Relaxed structures: Pm-3m BaZrO3(100) on F-43m CdSe(110)

3 cells of BaZrO3(100) on 2 of CdSe(110), with [010] along [1-10]; the film is strained by +3.0% and −2.9% in the plane and +0.2% along its normal. The learned potential PET-MAD placed the film on the substrate, for up to three pairs of terminations. DFT then relaxed up to 6 Å on each side of the interface, with the rest of the substrate held and the rest of the film rigid, and the same atoms of each slab alone.

The interface (15 Ba, 22 Cd, 45 O, 22 Se and 15 Zr atoms), relaxed in r2SCAN+rVV10:
119
Lattice="4.3211 0 0 0 12.2218 0 0 0 56" pbc="T T F"
Se 2.166 1.693 6.547
Se 2.166 7.804 6.547
Cd 0.005 0.479 7.279
Cd 0.005 6.59 7.279
Cd 2.165 3.071 8.772
Cd 2.165 9.182 8.772
Se 0.004 4.598 8.941
Se 0.004 10.708 8.941
Se 2.165 1.574 11.009
Se 2.165 7.685 11.009
Cd 0.005 0.041 11.098
Cd 0.005 6.152 11.098
Cd 2.161 3.056 13.204
Se 0 4.583 13.204
Cd 2.161 9.166 13.204
Se 0 10.694 13.204
Cd 0 0 15.364
Se 2.161 1.528 15.364
Cd 0 6.111 15.364
Se 2.161 7.639 15.364
Cd 2.161 3.056 17.525
Se 0 4.583 17.525
Cd 2.161 9.166 17.525
Se 0 10.694 17.525
Cd 0 0 19.685
Se 2.161 1.528 19.685
Cd 0 6.111 19.685
Se 2.161 7.639 19.685
Cd 2.161 3.056 21.846
Se 0 4.583 21.846
Cd 2.161 9.166 21.846
Se 0 10.694 21.846
Se 2.137 7.542 23.91
Se 2.169 1.523 23.968
Cd 4.296 6.044 24.037
Cd 0.009 12.204 24.076
Cd 2.153 9.191 25.916
Cd 2.143 3.093 26.103
Se 4.312 10.629 26.217
Se 4.306 4.615 26.271
Se 2.047 1.198 27.864
Cd 0.105 6.375 28.236
Se 2.262 7.822 28.19
Cd 4.186 12.016 28.582
O 2.466 11.455 30.322
O 0.135 5.496 30.403
Zr 2.202 1.358 30.601
Zr 2.227 9.417 30.644
O 0.134 1.231 30.716
O 2.321 3.376 30.722
Zr 2.265 5.432 30.709
O 0.198 9.461 30.7
O 2.328 7.407 31.167
Ba 0.064 11.495 32.633
O 2.262 1.218 32.664
Ba 0.086 3.293 32.653
O 2.252 5.237 32.678
Ba 0.123 7.481 32.72
O 2.289 9.673 32.683
O 2.292 7.422 34.721
O 0.114 1.328 34.765
Zr 2.25 1.301 34.783
O 2.297 3.34 34.799
O 0.114 5.382 34.79
Zr 2.261 5.376 34.801
O 0.121 9.448 34.795
Zr 2.263 9.479 34.786
O 2.305 11.501 34.884
O 2.264 1.31 36.875
Ba 0.103 3.347 36.875
O 2.264 5.384 36.875
Ba 0.103 7.421 36.875
O 2.264 9.458 36.875
Ba 0.103 11.495 36.875
O 0.103 1.31 38.977
Zr 2.264 1.31 38.977
O 2.264 3.347 38.977
O 0.103 5.384 38.977
Zr 2.264 5.384 38.977
O 2.264 7.421 38.977
O 0.103 9.458 38.977
Zr 2.264 9.458 38.977
O 2.264 11.495 38.977
O 2.264 1.31 41.078
Ba 0.103 3.347 41.078
O 2.264 5.384 41.078
Ba 0.103 7.421 41.078
O 2.264 9.458 41.078
Ba 0.103 11.495 41.078
O 0.103 1.31 43.18
Zr 2.264 1.31 43.18
O 2.264 3.347 43.18
O 0.103 5.384 43.18
Zr 2.264 5.384 43.18
O 2.264 7.421 43.18
O 0.103 9.458 43.18
Zr 2.264 9.458 43.18
O 2.264 11.495 43.18
Ba 0.104 3.347 45.243
Ba 0.104 7.42 45.243
Ba 0.104 11.494 45.243
O 2.262 1.31 45.268
O 2.262 5.384 45.268
O 2.262 9.458 45.268
O 0.092 1.307 47.415
Zr 2.267 1.31 47.422
O 2.234 3.346 47.368
O 0.092 5.381 47.415
Zr 2.267 5.383 47.422
O 2.234 7.42 47.368
O 0.092 9.455 47.415
Zr 2.267 9.457 47.422
O 2.234 11.494 47.368
Ba 0.113 3.349 49.313
Ba 0.113 7.423 49.313
Ba 0.113 11.497 49.313
O 2.249 1.307 49.461
O 2.249 5.381 49.461
O 2.249 9.455 49.461

The strained slab of Pm-3m BaZrO3(100) alone (15 Ba, 45 O and 15 Zr atoms), relaxed in r2SCAN+rVV10:
75
Lattice="4.3211 0 0 0 12.2218 0 0 0 32" pbc="T T F"
O 2.34 3.352 6.519
O 2.34 7.426 6.518
O 2.34 11.5 6.519
Zr 2.221 1.315 6.702
Zr 2.221 5.389 6.702
Zr 2.221 9.462 6.702
O 0.164 1.314 6.781
O 0.164 5.388 6.781
O 0.164 9.462 6.781
Ba 0.076 3.352 8.614
Ba 0.075 7.425 8.615
Ba 0.076 11.499 8.615
O 2.292 1.315 8.684
O 2.293 5.389 8.685
O 2.293 9.462 8.685
O 0.139 1.315 10.822
Zr 2.249 1.315 10.809
O 2.338 3.352 10.778
O 0.139 5.389 10.822
Zr 2.25 5.389 10.809
O 2.339 7.426 10.778
O 0.139 9.463 10.822
Zr 2.249 9.463 10.809
O 2.338 11.5 10.778
O 2.267 1.315 12.885
Ba 0.106 3.352 12.885
O 2.267 5.389 12.885
Ba 0.106 7.426 12.885
O 2.267 9.463 12.885
Ba 0.106 11.5 12.885
O 0.106 1.315 14.987
Zr 2.267 1.315 14.987
O 2.267 3.352 14.987
O 0.106 5.389 14.987
Zr 2.267 5.389 14.987
O 2.267 7.426 14.987
O 0.106 9.463 14.987
Zr 2.267 9.463 14.987
O 2.267 11.5 14.987
O 2.267 1.315 17.089
Ba 0.106 3.352 17.089
O 2.267 5.389 17.089
Ba 0.106 7.426 17.089
O 2.267 9.463 17.089
Ba 0.106 11.5 17.089
O 0.106 1.315 19.191
Zr 2.267 1.315 19.191
O 2.267 3.352 19.191
O 0.106 5.389 19.191
Zr 2.267 5.389 19.191
O 2.267 7.426 19.191
O 0.106 9.463 19.191
Zr 2.267 9.463 19.191
O 2.267 11.5 19.191
O 2.265 1.315 21.279
Ba 0.107 3.351 21.254
O 2.265 5.389 21.279
Ba 0.107 7.425 21.254
O 2.265 9.463 21.279
Ba 0.107 11.499 21.254
O 0.095 1.312 23.425
Zr 2.27 1.314 23.432
O 2.237 3.351 23.378
O 0.095 5.386 23.425
Zr 2.27 5.388 23.432
O 2.237 7.425 23.378
O 0.095 9.459 23.425
Zr 2.27 9.462 23.432
O 2.237 11.499 23.378
Ba 0.117 3.354 25.323
Ba 0.117 7.428 25.323
Ba 0.117 11.502 25.323
O 2.253 1.312 25.472
O 2.253 5.386 25.472
O 2.253 9.46 25.472

The interface (15 Ba, 22 Cd, 45 O, 22 Se and 15 Zr atoms), relaxed in r2SCAN+rVV10:
119
Lattice="4.3211 0 0 0 12.2218 0 0 0 57.6" pbc="T T F"
Se 2.166 1.693 7.084
Se 2.166 7.804 7.084
Cd 0.005 0.479 7.816
Cd 0.005 6.59 7.816
Cd 2.165 3.071 9.309
Cd 2.165 9.182 9.309
Se 0.004 4.598 9.478
Se 0.004 10.708 9.478
Se 2.165 1.574 11.546
Se 2.165 7.685 11.546
Cd 0.005 0.041 11.635
Cd 0.005 6.152 11.635
Cd 2.161 3.056 13.741
Se 0 4.583 13.741
Cd 2.161 9.166 13.741
Se 0 10.694 13.741
Cd 0 0 15.901
Se 2.161 1.528 15.901
Cd 0 6.111 15.901
Se 2.161 7.639 15.901
Cd 2.161 3.056 18.062
Se 0 4.583 18.062
Cd 2.161 9.166 18.062
Se 0 10.694 18.062
Cd 0 0 20.222
Se 2.161 1.528 20.222
Cd 0 6.111 20.222
Se 2.161 7.639 20.222
Cd 2.161 3.056 22.383
Se 0 4.583 22.383
Cd 2.161 9.166 22.383
Se 0 10.694 22.383
Cd 0.001 0.044 24.481
Se 2.161 7.561 24.461
Se 2.162 1.573 24.57
Cd 0.001 6.034 24.638
Cd 2.162 9.104 26.58
Se 0.001 10.65 26.593
Cd 2.162 3.216 26.659
Se 0.002 4.68 26.925
Cd 0.002 0.452 28.183
Se 2.165 7.614 28.684
Se 2.162 1.669 28.855
Cd 0.004 6.262 29.256
O 0.002 5.871 31.414
O 4.319 1.909 31.665
Ba 2.175 3.888 31.651
O 0.001 10.306 31.66
Ba 2.175 12.165 31.727
Ba 2.166 8.23 31.772
O 4.316 8.081 33.522
Zr 0.009 6.037 33.601
O 2.16 6.056 33.562
Zr 0.01 1.97 33.663
O 2.16 1.988 33.698
O 4.308 4.023 33.669
O 2.161 10.133 33.726
Zr 0.007 10.156 33.674
O 4.311 12.17 33.881
O 0.004 6.085 35.715
O 0.003 2.045 35.812
Ba 2.17 3.999 35.787
Ba 2.168 8.1 35.807
O 0.004 10.031 35.801
Ba 2.167 12.179 35.812
Zr 0.006 1.981 37.871
O 2.166 1.981 37.871
O 0.006 4.018 37.871
Zr 0.006 6.055 37.871
O 2.166 6.055 37.871
O 0.006 8.092 37.871
Zr 0.006 10.129 37.871
O 2.166 10.129 37.871
O 0.006 12.166 37.871
O 0.006 1.981 39.973
Ba 2.166 4.018 39.973
O 0.006 6.055 39.973
Ba 2.166 8.092 39.973
O 0.006 10.129 39.973
Ba 2.166 12.166 39.973
Zr 0.006 1.981 42.075
O 2.166 1.981 42.075
O 0.006 4.018 42.075
Zr 0.006 6.055 42.075
O 2.166 6.055 42.075
O 0.006 8.092 42.075
Zr 0.006 10.129 42.075
O 2.166 10.129 42.075
O 0.006 12.166 42.075
O 0.006 1.981 44.177
Ba 2.166 4.018 44.177
O 0.006 6.055 44.177
Ba 2.166 8.092 44.177
O 0.006 10.129 44.177
Ba 2.166 12.166 44.177
O 2.187 1.978 46.238
O 2.187 6.051 46.238
O 2.187 10.125 46.238
Zr 4.311 1.981 46.252
O 0.049 4.018 46.287
Zr 4.311 6.055 46.252
O 0.049 8.091 46.287
Zr 4.311 10.129 46.252
O 0.049 12.165 46.287
O 0.032 1.979 48.372
Ba 2.137 4.024 48.437
O 0.032 6.053 48.372
Ba 2.137 8.098 48.437
O 0.032 10.127 48.372
Ba 2.137 12.172 48.437
O 2.229 1.983 50.286
O 2.229 6.057 50.286
O 2.229 10.13 50.286
Zr 4.27 1.984 50.357
Zr 4.27 6.058 50.357
Zr 4.27 10.132 50.357
O 0.086 4.019 50.528
O 0.086 8.093 50.528
O 0.086 12.167 50.528

The strained slab of Pm-3m BaZrO3(100) alone (15 Ba, 45 O and 15 Zr atoms), relaxed in r2SCAN+rVV10:
75
Lattice="4.3211 0 0 0 12.2218 0 0 0 32" pbc="T T F"
O 4.228 2 6.535
O 4.229 6.075 6.535
O 4.228 10.149 6.535
Ba 2.275 4.035 6.669
Ba 2.274 8.108 6.67
Ba 2.276 12.181 6.669
Zr 0.04 1.999 8.573
O 2.124 1.999 8.587
O 4.211 4.036 8.628
Zr 0.039 6.072 8.574
O 2.125 6.074 8.586
O 4.212 8.11 8.629
Zr 0.04 10.147 8.574
O 2.125 10.147 8.586
O 4.211 12.184 8.63
O 4.304 2 10.718
Ba 2.194 4.034 10.749
O 4.304 6.073 10.718
Ba 2.193 8.109 10.747
O 4.304 10.147 10.718
Ba 2.193 12.184 10.748
Zr 0.007 1.999 12.809
O 2.167 1.999 12.809
O 0.007 4.036 12.809
Zr 0.007 6.073 12.809
O 2.167 6.073 12.809
O 0.007 8.11 12.809
Zr 0.007 10.147 12.809
O 2.167 10.147 12.809
O 0.007 12.184 12.809
O 0.007 1.999 14.911
Ba 2.167 4.036 14.911
O 0.007 6.073 14.911
Ba 2.167 8.11 14.911
O 0.007 10.147 14.911
Ba 2.167 12.184 14.911
Zr 0.007 1.999 17.013
O 2.167 1.999 17.013
O 0.007 4.036 17.013
Zr 0.007 6.073 17.013
O 2.167 6.073 17.013
O 0.007 8.11 17.013
Zr 0.007 10.147 17.013
O 2.167 10.147 17.013
O 0.007 12.184 17.013
O 0.007 1.999 19.115
Ba 2.167 4.036 19.115
O 0.007 6.073 19.115
Ba 2.167 8.11 19.115
O 0.007 10.147 19.115
Ba 2.167 12.184 19.115
O 2.188 1.996 21.177
Zr 4.312 1.999 21.19
O 0.05 4.036 21.225
O 2.188 6.069 21.177
Zr 4.312 6.073 21.19
O 0.05 8.11 21.225
O 2.188 10.143 21.177
Zr 4.312 10.147 21.19
O 0.05 12.183 21.225
O 0.033 1.997 23.31
O 0.033 6.071 23.31
O 0.033 10.145 23.31
Ba 2.138 4.042 23.375
Ba 2.138 8.116 23.375
Ba 2.138 12.19 23.375
O 2.23 2.001 25.225
O 2.23 6.075 25.225
O 2.23 10.149 25.225
Zr 4.271 2.002 25.295
Zr 4.271 6.076 25.295
Zr 4.271 10.15 25.295
O 0.087 4.037 25.466
O 0.087 8.111 25.466
O 0.087 12.185 25.466
